Relaxed point defects in Al3PS5Cu2Mg (P-4)

Each is one defect in a periodic cell, named by the atoms that it adds and removes. Nearby atoms may have rearranged, and its site needn't be the most stable one. Unless it was free, the lattice is the bulk crystal's, which may come from another functional.

Mg in place of one S atom (Al24Cu16Mg9P8S39, charge +2), loosely relaxed in r2SCAN:
96
Lattice="7.6007 7.6007 0 -7.6007 7.6007 0 0 0 16.1218" pbc="T T T"
S -3.778 5.642 1.22
S 3.822 5.733 1.222
P 0.111 1.91 1.346
P -0.023 5.697 1.337
P -0.019 9.509 1.311
S 3.8 9.518 1.283
P -0.02 13.289 1.34
Mg -3.662 9.468 2.465
Cu -3.812 3.813 2.616
Cu 3.792 7.6 2.587
Al -0.01 3.802 2.704
Al 0.033 7.611 2.674
Al 7.585 7.601 2.688
Al 0.026 11.389 2.691
Cu 3.798 4.457 3.008
Cu -3.806 6.881 3.031
S -1.906 3.776 3.948
S 5.689 7.626 3.939
S -1.916 7.693 3.946
S 1.896 3.817 4.004
S -5.708 7.578 3.997
S 1.905 7.594 3.957
S -1.915 11.311 3.96
S 1.897 11.41 3.969
Al -1.887 1.9 5.244
Cu -1.981 5.71 5.232
Cu 5.623 5.697 5.236
Al 1.833 5.745 5.286
Cu -5.699 9.497 5.308
Cu 1.897 9.5 5.287
Al 1.831 13.256 5.295
Al -1.856 9.502 5.383
S -3.892 5.69 6.527
S -0.028 5.717 6.534
S 3.706 5.699 6.523
S 3.858 9.508 6.512
S -0.03 13.273 6.54
S -0.053 1.908 6.551
S -3.753 9.51 6.553
S -0.011 9.509 6.602
Mg 3.807 7.614 8.035
Mg 7.587 7.595 8.04
Mg -0.01 3.81 8.064
Mg 3.794 3.824 8.09
Mg -3.81 7.582 8.062
Mg 0.001 7.585 8.09
Mg 0.001 11.417 8.118
Mg 3.808 11.387 8.064
S -1.911 7.533 9.54
S 5.699 7.543 9.527
S -5.716 7.66 9.521
S 1.917 7.665 9.531
S -1.898 3.838 9.567
S 1.887 3.772 9.564
S 1.917 11.369 9.575
S -1.908 11.451 9.585
Al 1.89 1.901 10.83
Cu -5.714 5.736 10.822
Cu 1.89 5.732 10.821
Cu -1.899 9.476 10.816
Al 1.908 9.502 10.845
Cu 5.708 9.476 10.818
Al -1.892 5.693 10.85
Al 5.71 5.719 10.854
S 0.022 1.934 12.121
S -3.785 5.663 12.103
S -0.013 5.683 12.139
S 3.819 5.7 12.107
S -3.825 9.507 12.096
S 0.018 9.533 12.114
S 3.791 9.524 12.115
S -0.012 13.298 12.146
Al -3.799 7.58 13.3
Al 0.007 7.621 13.335
Al 3.807 7.611 13.331
Al 0.018 0.032 13.356
Cu 3.799 3.804 13.437
Cu -3.792 3.798 13.489
Cu 0.022 3.799 13.512
Cu -0.001 11.406 13.5
P -5.658 7.584 14.731
P -1.918 7.626 14.704
P 1.906 7.582 14.715
P 5.708 7.639 14.718
S -1.892 3.778 14.787
S 1.947 3.799 14.799
S -1.927 11.399 14.769
S 1.909 11.406 14.783
Al -1.909 5.666 16.026
Al -1.908 13.283 16.032
Al -1.9 1.94 16.115
Al 1.916 5.665 16.079
Al -5.503 9.532 16.083
Al -2.011 9.549 16.053
Al 1.952 9.53 16.056
Al 1.915 13.254 16.078

Mg in place of one S atom (Al24Cu16Mg9P8S39, charge +4), loosely relaxed in r2SCAN:
96
Lattice="7.6007 7.6007 0 -7.6007 7.6007 0 0 0 16.1218" pbc="T T T"
Al 1.95 5.718 0.046
Al 5.652 5.731 0.002
Al 2.054 9.531 0.015
Al 5.608 9.533 0.084
Mg -3.791 8.044 0.403
S -3.785 5.692 1.213
S 3.816 5.716 1.314
P -0.015 1.933 1.387
P 0.005 5.699 1.371
P 0.138 9.536 1.386
S 3.806 9.557 1.4
P -0.045 13.303 1.374
Cu -3.805 3.867 2.703
Al 0.048 7.601 2.738
Cu 3.803 7.6 2.653
Al 0.002 3.832 2.789
Al 7.584 7.598 2.754
Al 0.019 11.432 2.781
Cu 3.8 4.292 3.005
Cu -3.786 7.073 2.99
S -1.879 7.673 3.946
S -1.907 3.809 3.997
S 1.89 3.816 4.034
S -5.708 7.6 4.002
S 1.918 7.592 3.99
S 5.693 7.633 3.983
S -1.887 11.369 3.988
S 1.914 11.449 4.006
Al -1.9 1.911 5.289
Cu 1.872 1.899 5.349
Al 1.862 5.723 5.311
Cu 5.693 5.701 5.285
Cu -1.921 5.764 5.265
Al -1.903 9.525 5.319
Cu 1.878 9.512 5.302
Al 1.858 13.304 5.329
S -3.852 5.704 6.543
S 3.745 5.707 6.541
S 3.833 9.511 6.537
S -0.063 1.918 6.581
S 0.005 5.722 6.569
S -3.768 9.5 6.555
S -0.051 9.513 6.574
S 0.014 13.299 6.587
Mg -0.002 0.01 8.056
Mg -0.02 3.821 8.072
Mg 3.787 3.812 8.062
Mg -3.793 7.594 8.063
Mg 0.003 7.614 8.067
Mg 3.81 7.609 8.053
Mg -0.003 11.401 8.09
Mg 3.797 11.399 8.068
S -1.906 3.799 9.601
S 1.882 3.782 9.585
S -1.89 7.503 9.568
S 5.716 7.53 9.564
S -5.705 7.63 9.559
S 1.901 7.66 9.56
S -1.912 11.411 9.585
S 1.899 11.379 9.599
Al 1.892 1.895 10.789
Al -1.894 5.659 10.843
Cu 1.853 5.736 10.848
Cu -1.872 9.444 10.805
Al 1.918 9.506 10.83
Al -1.897 13.278 10.824
Cu -5.718 5.721 10.876
Cu 5.708 9.444 10.852
S -3.775 5.681 12.148
S 3.816 5.727 12.093
S -3.816 9.534 12.064
S 0.011 9.47 12.144
S 3.784 9.534 12.135
S 0.034 1.871 12.153
S -0.025 5.574 12.2
S -0.028 13.179 12.187
Al -3.796 7.638 13.228
Cu 3.795 3.819 13.315
Al 0.092 7.534 13.3
Al 3.813 7.619 13.328
Al -0.063 15.129 13.3
Cu -3.799 3.801 13.481
Cu 0.065 3.655 13.629
Cu -0.087 11.256 13.621
P -5.666 7.595 14.743
P -1.919 7.652 14.742
S -1.917 3.752 14.813
S 2.055 3.903 14.788
P 1.928 7.601 14.755
P 5.699 7.654 14.756
S 1.916 11.385 14.797
S -2.057 11.474 14.791
Al 1.081 2.074 15.496
Al -1.067 9.689 15.575
Al -1.821 5.614 16.062
Al 1.821 13.202 16.11

Mg in place of one S atom (Al24Cu16Mg9P8S39, charge -2), loosely relaxed in r2SCAN:
96
Lattice="7.6007 7.6007 0 -7.6007 7.6007 0 0 0 16.1218" pbc="T T T"
Al 1.971 13.22 0.007
Al -1.892 5.688 0.077
Al 1.87 5.684 0.077
Al 5.684 5.919 0.139
Al 5.697 9.325 0.223
P -0.108 9.557 1.224
S -3.786 5.696 1.33
S -3.819 9.512 1.279
P 0.122 2.033 1.387
S 3.714 5.651 1.39
S 3.624 9.543 1.39
P 0.074 13.213 1.351
P 0.009 5.84 1.546
Cu 4.927 7.612 1.817
Al 7.319 7.611 2.507
Cu -3.981 7.607 2.613
Cu -3.8 3.845 2.7
Cu -3.848 11.343 2.694
Al 0.017 11.332 2.727
Al 0.076 3.86 2.821
Al -0.058 7.904 2.907
Mg 2.888 7.697 3.51
S -5.884 7.544 3.917
S -1.889 3.769 4.023
S -2.098 7.61 3.958
S -1.91 11.364 3.992
S 1.901 11.378 4.03
S 1.93 3.719 4.1
S 5.602 7.597 4.132
Cu 1.039 9.25 4.571
Al 2.108 5.76 5.21
Al -1.957 9.457 5.235
Al 1.852 13.313 5.219
Al -1.901 1.913 5.337
Cu -1.851 5.731 5.327
Cu -5.755 9.362 5.307
Cu -1.903 13.227 5.391
S -3.869 5.673 6.515
S 0.14 5.705 6.524
S 3.798 9.469 6.524
S -0.064 1.899 6.637
S -3.799 9.462 6.568
S -0.123 9.474 6.569
S 0.069 13.278 6.616
S 3.837 5.57 6.739
Mg -3.802 7.55 8.025
Mg 0.007 7.556 8.027
Mg 3.826 7.582 8.036
Mg 3.791 11.361 8.015
Mg 0.024 3.848 8.054
Mg -0.006 11.37 8.076
Mg 0.001 15.185 8.086
Mg -3.774 11.284 8.163
S -1.9 7.524 9.534
S 1.899 7.681 9.536
S 1.891 3.753 9.614
S -1.906 3.854 9.555
S 5.704 7.539 9.573
S -5.681 7.662 9.561
S 1.909 11.345 9.571
S -1.862 11.404 9.645
Cu -1.896 1.898 10.832
Cu -5.696 5.705 10.824
Cu 1.858 5.75 10.825
Al 1.895 1.896 10.884
Al -1.909 5.699 10.86
Al 5.702 5.701 10.88
Cu -1.897 9.424 10.874
Al 1.892 9.499 10.872
S 0.022 1.936 12.148
S -3.782 5.664 12.137
S 3.793 5.697 12.103
S 3.777 9.533 12.13
S -0.005 13.276 12.132
S -0.042 5.671 12.153
S -3.825 9.509 12.159
S 0.02 9.519 12.171
Al 3.803 7.605 13.347
Al -7.595 7.601 13.356
Al -3.807 7.576 13.381
Al -0.011 7.593 13.395
Cu 3.779 3.822 13.506
Cu -3.706 3.804 13.558
Cu -0.09 3.809 13.588
Cu -0.071 11.415 13.576
P 1.907 7.576 14.748
P 5.702 7.663 14.658
S 1.878 3.869 14.809
P -5.7 7.581 14.757
P -1.919 7.621 14.754
S 1.921 11.405 14.757
S -1.98 11.547 14.846
S -1.914 3.749 14.992
Al -2.008 9.637 16.032
Al 1.95 1.985 16.088
Al 1.852 9.556 16.077

Mg in place of one S atom (Al24Cu16Mg9P8S39, charge -4), loosely relaxed in r2SCAN:
96
Lattice="7.6007 7.6007 0 -7.6007 7.6007 0 0 0 16.1218" pbc="T T T"
Al -1.86 5.637 0.016
Al 1.821 9.517 0.01
Al -1.889 9.555 0.005
Al 1.953 13.184 0.023
Al 1.855 5.646 0.059
Al 5.725 5.828 0.148
Al 5.728 9.315 0.19
S 3.74 5.583 1.32
S -3.768 5.672 1.277
S -3.794 9.472 1.271
S 3.693 9.578 1.333
P 0.132 1.999 1.364
P -0.031 9.351 1.388
P 0.087 13.093 1.395
P -0.011 5.79 1.456
Cu 4.865 7.571 1.752
Al 7.258 7.561 2.44
Cu -4.045 7.56 2.595
Cu -3.786 3.842 2.709
Cu -3.814 11.311 2.683
Al 0.076 3.875 2.773
Al 0.021 11.171 2.845
Al 0.055 7.562 3.286
Mg 3.024 8.186 3.732
S -2.208 7.51 3.942
S -5.939 7.595 3.902
S -1.865 3.777 4.023
S 1.926 3.759 4.045
S -1.934 11.427 4.017
S 5.624 7.658 4.144
S 1.948 11.469 4.077
Cu 0.921 9.377 4.614
Al 1.444 5.894 4.878
Al -1.61 9.394 5.06
Al 1.783 13.388 5.223
Cu -5.602 9.409 5.302
Al -1.789 1.958 5.359
Cu -1.982 5.718 5.376
Cu 5.523 5.695 5.435
S 3.472 5.751 6.464
S -3.603 9.513 6.463
S 0.061 1.929 6.642
S -3.989 5.738 6.584
S 3.965 9.565 6.614
S -0.037 13.306 6.608
S -0.07 5.697 6.681
S -0.036 9.507 6.77
Mg 3.793 3.841 7.886
Mg 3.792 7.585 7.952
Mg -3.769 7.682 7.975
Mg 0 0.007 8.068
Mg -3.805 3.844 8.062
Mg 0.005 3.823 8.131
Mg 0.004 7.571 8.131
Mg -0.009 11.435 8.132
S 5.676 7.531 9.532
S -5.665 7.671 9.531
S 1.959 3.748 9.566
S -1.919 3.842 9.622
S -1.935 7.534 9.584
S 1.945 7.659 9.571
S 1.914 11.364 9.617
S -1.963 11.463 9.569
Cu -5.669 5.747 10.832
Cu 1.896 5.704 10.827
Cu -1.901 9.501 10.827
Cu 5.716 9.453 10.837
Al -1.915 5.704 10.89
Al 5.684 5.708 10.859
Al -5.668 9.502 10.85
Al 1.909 9.489 10.875
S 0.052 1.915 12.12
S -0.022 5.668 12.142
S 3.814 5.681 12.134
S 0.017 9.504 12.137
S 3.79 9.503 12.138
S -0.009 13.259 12.102
S -3.781 5.662 12.172
S -3.813 9.503 12.153
Al -7.581 7.581 13.341
Al -3.798 7.584 13.4
Al 0.004 7.586 13.399
Al 3.821 7.589 13.381
Cu -3.773 11.401 13.529
Cu -3.745 3.764 13.56
Cu -0.057 3.791 13.568
Cu -0.051 11.387 13.55
P -1.904 7.604 14.744
P 1.917 7.561 14.748
P 5.737 7.607 14.67
S 1.904 3.827 14.78
P -5.699 7.55 14.756
S 1.906 11.363 14.773
S -1.908 3.702 14.918
S -1.927 11.452 14.87
Al -5.624 9.559 16.088

Mg in place of one S atom (Al24Cu16Mg9P8S39, charge +1, atomic moments summing to 0.4 μB), relaxed in r2SCAN:
96
Lattice="7.6007 7.6007 0 -7.6007 7.6007 0 0 0 16.1218" pbc="T T T"
Al -5.569 9.53 0.086
S -3.779 5.656 1.221
S 3.82 5.724 1.23
P 0 1.9 1.348
P -0.016 5.687 1.34
P 0.108 9.51 1.316
S 3.807 9.516 1.295
P -0.025 13.292 1.337
Mg -3.622 9.47 2.152
Cu -3.815 3.822 2.613
Cu 3.792 7.592 2.594
Al -0.042 3.789 2.704
Al 0.052 7.613 2.661
Al 7.561 7.601 2.692
Al 0.047 11.387 2.682
Cu 3.764 4.405 2.991
Cu -3.827 6.941 3.009
S -1.906 7.687 3.922
S -1.91 11.317 3.932
S -1.927 3.788 3.972
S 1.859 3.822 4.013
S -5.735 7.572 4.008
S 1.907 7.581 3.972
S 5.674 7.611 3.964
S 1.904 11.416 3.985
Al -1.896 1.899 5.244
Cu -1.968 5.734 5.238
Cu 5.639 5.671 5.242
Cu 1.888 1.898 5.31
Al 1.826 5.731 5.291
Al -1.87 9.504 5.33
Cu 1.891 9.496 5.29
Al 1.822 13.267 5.294
S -3.892 5.697 6.525
S 3.711 5.688 6.524
S -3.753 9.507 6.536
S 3.85 9.51 6.521
S -0.065 1.909 6.561
S -0.027 5.717 6.556
S -0.034 9.508 6.587
S -0.027 13.269 6.563
Mg -3.808 7.591 8.05
Mg 3.803 7.605 8.028
Mg 7.586 7.597 8.047
Mg -3.795 3.796 8.062
Mg -0.014 3.808 8.076
Mg 3.794 3.81 8.078
Mg -0.004 7.597 8.086
Mg -0.003 11.402 8.116
S -1.915 7.542 9.539
S 5.69 7.542 9.527
S -5.708 7.668 9.519
S 1.915 7.663 9.528
S -1.907 3.846 9.574
S 1.893 3.762 9.565
S 1.915 11.371 9.576
S -1.912 11.45 9.583
Al 1.895 1.898 10.847
Cu -5.696 5.741 10.822
Cu 1.898 5.725 10.818
Cu -1.902 9.481 10.823
Al 1.91 9.5 10.845
Cu 5.71 9.477 10.819
Al -1.899 5.706 10.858
Al 5.709 5.717 10.858
S 0.02 1.932 12.122
S -3.782 5.695 12.121
S -0.011 5.683 12.125
S 3.82 5.677 12.111
S -3.822 9.523 12.11
S 0.025 9.526 12.109
S 3.79 9.515 12.112
S -0.005 13.307 12.127
Al -3.802 7.612 13.346
Al 0.009 7.611 13.339
Al 3.815 7.593 13.326
Al 0.024 0.027 13.365
Cu -3.789 3.804 13.473
Cu 0.026 3.803 13.514
Cu 3.797 3.805 13.492
Cu 0.015 11.411 13.48
P -1.895 7.636 14.711
P 1.921 7.576 14.708
P 5.705 7.637 14.719
S -1.899 3.788 14.781
S 1.926 3.774 14.825
P -5.677 7.605 14.757
S -1.888 11.39 14.767
S 1.92 11.411 14.775
Al -1.903 5.676 16.027
Al -1.912 13.265 16.024
Al -1.93 1.946 16.115
Al 1.919 5.648 16.072
Al 1.997 9.532 16.052
Al -1.892 9.553 16.119
Al 1.913 13.262 16.074

Mg in place of one S atom (Al24Cu16Mg9P8S39, charge -1, atomic moments summing to 0.3 μB), loosely relaxed in r2SCAN:
96
Lattice="7.6007 7.6007 0 -7.6007 7.6007 0 0 0 16.1218" pbc="T T T"
Al 5.666 5.754 0.013
Al 1.942 13.247 0.021
Al -1.893 5.718 0.084
Al 1.883 5.696 0.081
Al 5.663 9.463 0.121
P -0.098 9.564 1.242
S 3.79 5.639 1.334
S -3.797 5.692 1.329
S -3.83 9.517 1.274
S 3.682 9.551 1.349
P 0.047 1.994 1.392
P 0.001 13.28 1.36
P 0.02 5.847 1.548
Cu 4.788 7.615 1.901
Cu -3.901 7.612 2.589
Cu -3.79 3.831 2.691
Al 7.514 7.621 2.652
Cu -3.837 11.354 2.681
Al -0.02 11.367 2.715
Al 0.066 3.861 2.813
Al -0.017 7.912 2.942
Mg 2.858 7.803 3.715
S -1.89 3.777 4.014
S -5.772 7.557 3.954
S -2.063 7.609 3.974
S -1.924 11.367 3.994
S 1.888 11.417 3.987
S 1.934 3.705 4.069
S 5.682 7.594 4.058
Cu 1.005 9.35 4.604
Al 2.125 5.72 5.208
Al 1.888 13.301 5.248
Al -1.878 1.915 5.307
Cu -1.825 5.724 5.338
Cu -5.76 9.405 5.344
Al -1.969 9.462 5.252
Cu -1.872 13.242 5.367
S 3.79 9.413 6.442
S -3.84 5.643 6.526
S 0.164 5.694 6.523
S -0.073 1.896 6.635
S -3.806 9.45 6.581
S -0.143 9.495 6.591
S 0.088 13.285 6.608
S 3.87 5.536 6.716
Mg -3.808 7.53 8.038
Mg 3.82 7.548 8.012
Mg 0.006 7.552 8.022
Mg 3.782 11.305 7.993
Mg 0.018 3.848 8.063
Mg -0.018 11.391 8.099
Mg -0.007 15.185 8.094
Mg -3.778 11.271 8.181
S -1.922 3.838 9.546
S -1.9 7.517 9.533
S 1.907 7.671 9.522
S 1.881 3.747 9.624
S 5.686 7.538 9.566
S -5.694 7.657 9.562
S 1.914 11.34 9.569
S -1.87 11.402 9.664
Cu 1.862 5.749 10.823
Cu 5.699 9.493 10.832
Cu 1.892 13.303 10.824
Al 1.877 1.886 10.889
Al -1.92 5.688 10.85
Al 5.685 5.704 10.881
Cu -1.909 9.413 10.879
Al 1.896 9.488 10.86
S -3.795 5.665 12.13
S -0.045 5.67 12.141
S 3.785 5.701 12.123
S 3.776 9.537 12.137
S -0.022 13.292 12.14
S 0.002 1.934 12.165
S -3.839 9.503 12.16
S 0.023 9.509 12.157
Al -3.818 7.572 13.376
Al -0.018 7.587 13.381
Al 3.786 7.614 13.356
Al 7.585 7.605 13.379
Cu -3.747 3.81 13.544
Cu 3.728 3.818 13.499
Cu -0.016 11.406 13.526
Cu -0.061 3.819 13.563
P -1.924 7.62 14.748
P 5.674 7.651 14.718
S 1.863 3.861 14.843
P -5.711 7.584 14.76
P 1.892 7.574 14.75
S 1.915 11.419 14.789
S -1.962 11.476 14.774
S -1.91 3.8 14.949
Al -2.003 9.605 16.042
Al 1.921 1.966 16.1
Al 1.851 9.548 16.073

Mg in place of one S atom (Al24Cu16Mg9P8S39, charge -3, atomic moments summing to 0.3 μB), relaxed in r2SCAN:
96
Lattice="7.6007 7.6007 0 -7.6007 7.6007 0 0 0 16.1218" pbc="T T T"
Al 1.936 13.207 0.032
Al -1.893 5.668 0.069
Al 1.85 5.676 0.087
Al 5.7 5.92 0.18
Al 5.69 9.325 0.213
P -0.12 9.554 1.173
S -3.793 5.696 1.309
S -3.827 9.511 1.268
P 0.107 2.008 1.387
S 3.701 5.648 1.383
S 3.633 9.565 1.363
P 0.067 13.139 1.407
P -0.016 5.834 1.533
Cu 4.889 7.621 1.827
Al 7.3 7.574 2.499
Cu -3.987 7.598 2.609
Cu 3.702 3.743 2.687
Cu -3.772 3.858 2.69
Al 0.067 3.857 2.801
Al -0.034 11.198 2.828
Al -0.056 7.971 2.904
Mg 2.769 7.728 3.493
S -5.883 7.559 3.92
S -2.101 7.553 3.927
S -1.881 3.763 4.023
S 1.945 11.425 4.026
S -1.996 11.454 3.998
S 1.9 3.704 4.109
S 5.59 7.614 4.128
Cu 0.884 9.422 4.527
Al -1.741 9.464 5.095
Al 2.094 5.756 5.198
Al 1.858 13.332 5.218
Al -1.876 1.914 5.34
Cu -1.858 5.715 5.327
Cu -5.677 9.353 5.345
Cu 5.667 5.681 5.419
S -3.873 5.677 6.531
S 0.127 5.707 6.54
S -3.661 9.458 6.497
S -0.027 1.903 6.633
S 3.844 9.477 6.554
S 0.066 13.284 6.618
S -0.067 9.497 6.665
S 3.806 5.579 6.76
Mg -3.776 7.589 7.983
Mg 0.017 7.559 8.046
Mg 3.827 7.587 8.043
Mg 3.798 11.371 8.024
Mg 0.033 3.848 8.054
Mg -7.592 7.591 8.077
Mg -3.752 11.246 8.113
Mg 0.001 11.394 8.109
S -1.902 7.52 9.54
S -5.662 7.662 9.541
S 1.916 3.74 9.602
S -1.894 3.852 9.566
S 5.714 7.539 9.574
S 1.911 7.672 9.557
S 1.923 11.348 9.592
S -1.874 11.406 9.654
Cu -1.896 1.895 10.837
Cu -5.694 5.718 10.821
Cu 1.865 5.728 10.825
Al -1.91 5.7 10.865
Al 5.701 5.701 10.88
Cu -1.896 9.421 10.876
Al -5.698 9.487 10.875
Al 1.893 9.495 10.881
S 0.03 1.932 12.144
S -3.785 5.657 12.136
S 3.796 5.692 12.107
S 3.779 9.52 12.138
S -0.003 13.277 12.129
S -0.039 5.667 12.152
S -3.827 9.498 12.164
S 0.019 9.515 12.177
Al -7.597 7.599 13.358
Al -3.814 7.561 13.387
Al -0.016 7.588 13.404
Al 3.807 7.592 13.362
Cu 3.776 3.815 13.506
Cu -3.713 3.797 13.553
Cu -0.084 3.806 13.584
Cu -0.074 11.416 13.579
P -1.93 7.612 14.75
P 1.906 7.565 14.748
P 5.708 7.647 14.667
S 1.919 11.411 14.75
S 1.876 3.859 14.811
P -5.709 7.565 14.761
S -1.987 11.554 14.842
S -1.917 3.736 14.97
Al -2.017 9.637 16.016
Al 1.936 1.973 16.092
Al 1.841 9.553 16.067

Mg in place of one P atom (Al24Cu16Mg9P7S40, charge +1), loosely relaxed in r2SCAN:
96
Lattice="7.6007 7.6007 0 -7.6007 7.6007 0 0 0 16.1218" pbc="T T T"
Al 2.006 5.615 0.023
Al 5.487 9.044 0.432
Al -5.511 9.126 0.356
Mg -0.066 3.179 0.474
S -3.838 5.701 1.292
S 3.851 5.688 1.305
P -0.032 13.412 1.281
P -0.04 5.679 1.374
S -3.608 9.527 1.42
S 3.541 9.505 1.393
P 0.017 9.584 1.353
Al 0.029 0.484 2.165
Cu -3.805 7.592 2.635
Cu 3.875 7.595 2.626
Cu 3.664 11.443 2.597
Cu 3.824 3.853 2.673
Al 0.035 7.707 2.747
Al -0.019 11.54 2.728
Al -0.078 4.475 3.375
S -5.764 7.7 3.824
S 5.84 7.707 3.819
S -2.047 3.71 3.94
S -1.872 7.633 3.971
S 1.946 7.597 3.981
S -1.895 11.445 4.013
S 1.856 11.493 4.001
S 1.939 3.879 4.056
Cu -1.765 5.649 5.174
Cu 5.828 5.848 5.234
Al -5.718 5.854 5.165
Al 2 5.775 5.343
Al 5.712 9.422 5.256
Cu -5.735 9.465 5.291
Al -1.884 9.541 5.261
Cu 1.861 9.54 5.284
S -3.8 5.745 6.428
S 3.876 5.748 6.544
S -3.761 9.529 6.514
S 3.838 9.503 6.511
S -0.07 1.923 6.573
S 0.105 5.7 6.581
S -0.061 9.522 6.58
S 0.115 13.356 6.571
Mg -3.81 3.845 7.989
Mg -3.801 7.605 8.007
Mg -0.003 0.024 8.083
Mg 0 3.792 8.099
Mg -0.015 7.624 8.073
Mg 3.814 7.639 8.069
Mg -3.774 11.416 8.058
Mg 0.012 11.443 8.065
S -1.921 7.498 9.539
S -5.682 7.641 9.54
S 1.898 7.638 9.54
S 1.916 3.733 9.566
S -1.929 3.813 9.551
S 5.697 7.521 9.569
S 1.92 11.35 9.558
S -1.886 11.421 9.585
Cu -5.7 5.702 10.839
Al -1.905 5.656 10.849
Cu 1.883 5.698 10.821
Cu -1.906 9.441 10.822
Al 1.896 9.486 10.84
Cu 5.713 9.467 10.84
Al -5.706 9.473 10.854
Al -1.906 13.276 10.873
S -3.769 5.636 12.142
S -0.025 5.613 12.144
S 3.787 5.624 12.134
S -3.827 9.485 12.127
S 0.015 9.477 12.127
S 3.776 9.477 12.123
S 0.022 1.907 12.155
S -0.022 13.286 12.151
Al -0.013 7.546 13.339
Al -3.798 7.567 13.343
Al 3.762 7.553 13.333
Al 7.59 7.601 13.404
Cu -3.744 3.75 13.505
Cu 3.722 3.737 13.515
Cu -0.012 11.379 13.491
Cu -0.015 3.774 13.586
P -5.669 7.515 14.735
P 1.873 7.505 14.736
P -1.903 7.586 14.734
P 5.633 7.553 14.717
S -1.94 11.329 14.76
S 1.919 11.353 14.753
S 1.869 3.628 15.023
S -1.903 3.655 14.979
Al 1.866 9.495 16.038
Al -1.929 13.201 16.026
Al -2.035 5.644 16.07
Al -1.891 9.516 16.107
Al 1.902 13.189 16.075

Mg in place of one P atom (Al24Cu16Mg9P7S40, charge +3), loosely relaxed in r2SCAN:
96
Lattice="7.6007 7.6007 0 -7.6007 7.6007 0 0 0 16.1218" pbc="T T T"
Mg 0.047 2.094 0.023
Al -5.672 5.712 0.097
Al -1.934 5.739 0.078
Al 1.923 5.711 0.124
Al 5.657 5.736 0.053
Al 1.808 9.539 0.067
Al -1.809 9.556 0.128
S -3.792 5.699 1.341
S 3.814 5.706 1.343
S -3.74 9.534 1.311
S 3.69 9.535 1.339
P -0.026 5.616 1.443
P -0.028 13.429 1.409
P 0.024 9.52 1.513
Cu -3.786 7.615 2.62
Cu 3.793 7.609 2.642
Al 0.015 0.26 2.724
Cu -3.813 3.821 2.678
Cu 3.812 3.814 2.655
Al 0.007 3.601 2.774
Al -0.009 11.501 2.837
Al -0.006 7.553 2.853
S 5.701 7.683 3.947
S -1.906 3.749 3.977
S 1.921 3.786 3.973
S -1.941 7.62 4.014
S 1.929 7.582 4.015
S -5.676 7.655 3.95
S -1.929 11.413 4.019
S 1.911 11.46 4.019
Cu 1.867 1.909 5.328
Cu -1.87 5.678 5.304
Al 1.895 5.679 5.276
Al -5.715 5.764 5.266
Cu 5.742 5.766 5.29
Al -1.897 9.516 5.296
Cu 1.854 9.524 5.321
Al 5.686 9.506 5.313
S -3.839 5.707 6.522
S 3.772 5.703 6.524
S -0.067 1.898 6.605
S 0.059 5.684 6.583
S -3.765 9.515 6.554
S -0.066 9.507 6.606
S 3.815 9.511 6.556
S 0.058 13.323 6.582
Mg -3.794 7.6 8.03
Mg 3.783 7.596 8.038
Mg -3.813 3.817 8.054
Mg 0.009 3.797 8.092
Mg -0.005 7.59 8.083
Mg 7.591 7.599 8.096
Mg -3.777 11.416 8.052
Mg 0.008 11.416 8.087
S -1.912 3.812 9.593
S 1.93 3.765 9.596
S -1.925 7.511 9.587
S 5.667 7.488 9.584
S -5.677 7.621 9.576
S 1.908 7.636 9.589
S -1.9 11.392 9.616
S 1.909 11.359 9.615
Cu 5.667 9.443 10.812
Al -5.687 9.486 10.808
Cu -5.693 5.703 10.891
Al -1.904 5.662 10.858
Cu 1.913 5.705 10.88
Cu -1.88 9.436 10.87
Al 1.882 9.489 10.855
Al -1.907 13.247 10.871
S 0.015 1.919 12.082
S -3.772 5.55 12.211
S 3.815 5.557 12.215
S -0.025 5.702 12.157
S -3.822 9.444 12.167
S 3.792 9.445 12.168
S 0.027 9.537 12.185
S -0.026 13.27 12.183
Al 0 0.027 13.286
Al -3.795 7.491 13.344
Cu 0.023 3.774 13.38
Al 3.771 7.504 13.354
Al -0.009 7.617 13.382
Cu -3.789 11.236 13.61
Cu 3.838 11.235 13.627
Cu 0.006 11.401 13.572
P -5.731 7.635 14.772
P 1.893 7.582 14.796
P -1.919 7.654 14.791
P 5.726 7.698 14.767
S -1.738 3.807 14.901
S 1.757 3.801 14.918
S -1.893 11.416 14.9
S 1.905 11.434 14.89
Al -4.582 9.597 15.39
Al 4.641 9.635 15.485
